Relaxed structures from a DFT study of perovskite CaTiO3; (001) film at -3% biaxial strain

They can include metastable forms, forms that only their symmetry keeps from distorting, and reference structures, such as a clean host or a free molecule. Many lattices were held, and may come from another functional. Learned potentials proposed many of the starting structures, and made any amorphous part.

A crystal, started in the perovskite structure (CaTiO3), loosely relaxed in PBEsol while clamped as a (001) film:
{"group": "P2_1", "cell": {"a": 5.34, "b": 7.379, "c": 5.434, "beta": 93.55}, "sites": [["Ca", "2a", 0.0044, 0.496, 0.452], ["Ca", "2a", 0.487, 0.4929, 0.956], ["O", "2a", 0.0881, 0.9984, 0.9895], ["O", "2a", 0.2042, 0.2873, 0.7145], ["O", "2a", 0.2153, 0.7091, 0.7056], ["O", "2a", 0.2833, 0.3002, 0.2167], ["O", "2a", 0.2966, 0.6964, 0.205], ["O", "2a", 0.4128, 0.9975, 0.4658], ["Ti", "2a", 0.0077, 0.2507, 0.9866], ["Ti", "2a", 0.487, 0.7471, 0.5083]]}

A crystal, started in the perovskite structure (CaTiO3), loosely relaxed in PBEsol while clamped as a (001) film:
{"group": "Pna2_1", "cell": {"a": 5.218, "b": 5.218, "c": 7.86}, "sites": [["Ca", "4a", 0.0373, 0.0083, 0.5067], ["O", "4a", 0.0153, 0.4289, 0.9943], ["O", "4a", 0.1907, 0.8043, 0.7815], ["O", "4a", 0.2072, 0.7981, 0.2068], ["Ti", "4a", 0.0039, 0.5042, 0.2621]]}

A crystal, started in the perovskite structure (CaTiO3), relaxed in PBEsol while clamped as a (001) film:
{"group": "Pm", "cell": {"a": 5.35, "b": 7.379, "c": 5.446, "beta": 93.77}, "sites": [["Ca", "1a", 0.4987, 0, 0.548], ["Ca", "1a", 0.9771, 0, 0.0576], ["Ca", "1b", 0.4736, 0.5, 0.4597], ["Ca", "1b", 0.9839, 0.5, 0.9627], ["O", "1a", 0.0795, 0, 0.4851], ["O", "1a", 0.4028, 0, 0.9654], ["O", "1b", 0.5743, 0.5, 0.0326], ["O", "1b", 0.9057, 0.5, 0.5073], ["O", "2c", 0.2027, 0.2885, 0.2054], ["O", "2c", 0.2842, 0.2995, 0.7064], ["O", "2c", 0.7018, 0.198, 0.2871], ["O", "2c", 0.7855, 0.2105, 0.7875], ["Ti", "2c", 0.4709, 0.2515, 0.011], ["Ti", "2c", 0.9778, 0.2466, 0.5185]]}

A crystal, started in the perovskite structure (CaTiO3), relaxed in r2SCAN+rVV10 while clamped as a (001) film:
{"group": "Pm", "cell": {"a": 5.359, "b": 7.389, "c": 5.44, "beta": 93.65}, "sites": [["Ca", "1a", 0.4978, 0, 0.5457], ["Ca", "1a", 0.9775, 0, 0.0549], ["Ca", "1b", 0.4751, 0.5, 0.4623], ["Ca", "1b", 0.9844, 0.5, 0.965], ["O", "1a", 0.0772, 0, 0.4872], ["O", "1a", 0.4038, 0, 0.9662], ["O", "1b", 0.5724, 0.5, 0.0317], ["O", "1b", 0.9069, 0.5, 0.5052], ["O", "2c", 0.2033, 0.2874, 0.207], ["O", "2c", 0.2825, 0.2989, 0.7079], ["O", "2c", 0.702, 0.1988, 0.2866], ["O", "2c", 0.784, 0.2119, 0.7868], ["Ti", "2c", 0.4724, 0.2513, 0.0106], ["Ti", "2c", 0.9789, 0.2471, 0.5171]]}

A crystal, started in the perovskite structure (CaTiO3), relaxed in LDA while clamped as a (001) film:
{"group": "Pm", "cell": {"a": 5.282, "b": 7.308, "c": 5.383, "beta": 93.51}, "sites": [["Ca", "1a", 0.5007, 0, 0.5495], ["Ca", "1a", 0.978, 0, 0.0571], ["Ca", "1b", 0.4727, 0.5, 0.4571], ["Ca", "1b", 0.9873, 0.5, 0.9586], ["O", "1a", 0.0811, 0, 0.4867], ["O", "1a", 0.3994, 0, 0.9643], ["O", "1b", 0.5769, 0.5, 0.0352], ["O", "1b", 0.9022, 0.5, 0.5075], ["O", "2c", 0.2003, 0.2891, 0.2072], ["O", "2c", 0.2831, 0.3021, 0.7077], ["O", "2c", 0.7003, 0.196, 0.2884], ["O", "2c", 0.7833, 0.2101, 0.7895], ["Ti", "2c", 0.4746, 0.2511, 0.0092], ["Ti", "2c", 0.9799, 0.2473, 0.515]]}
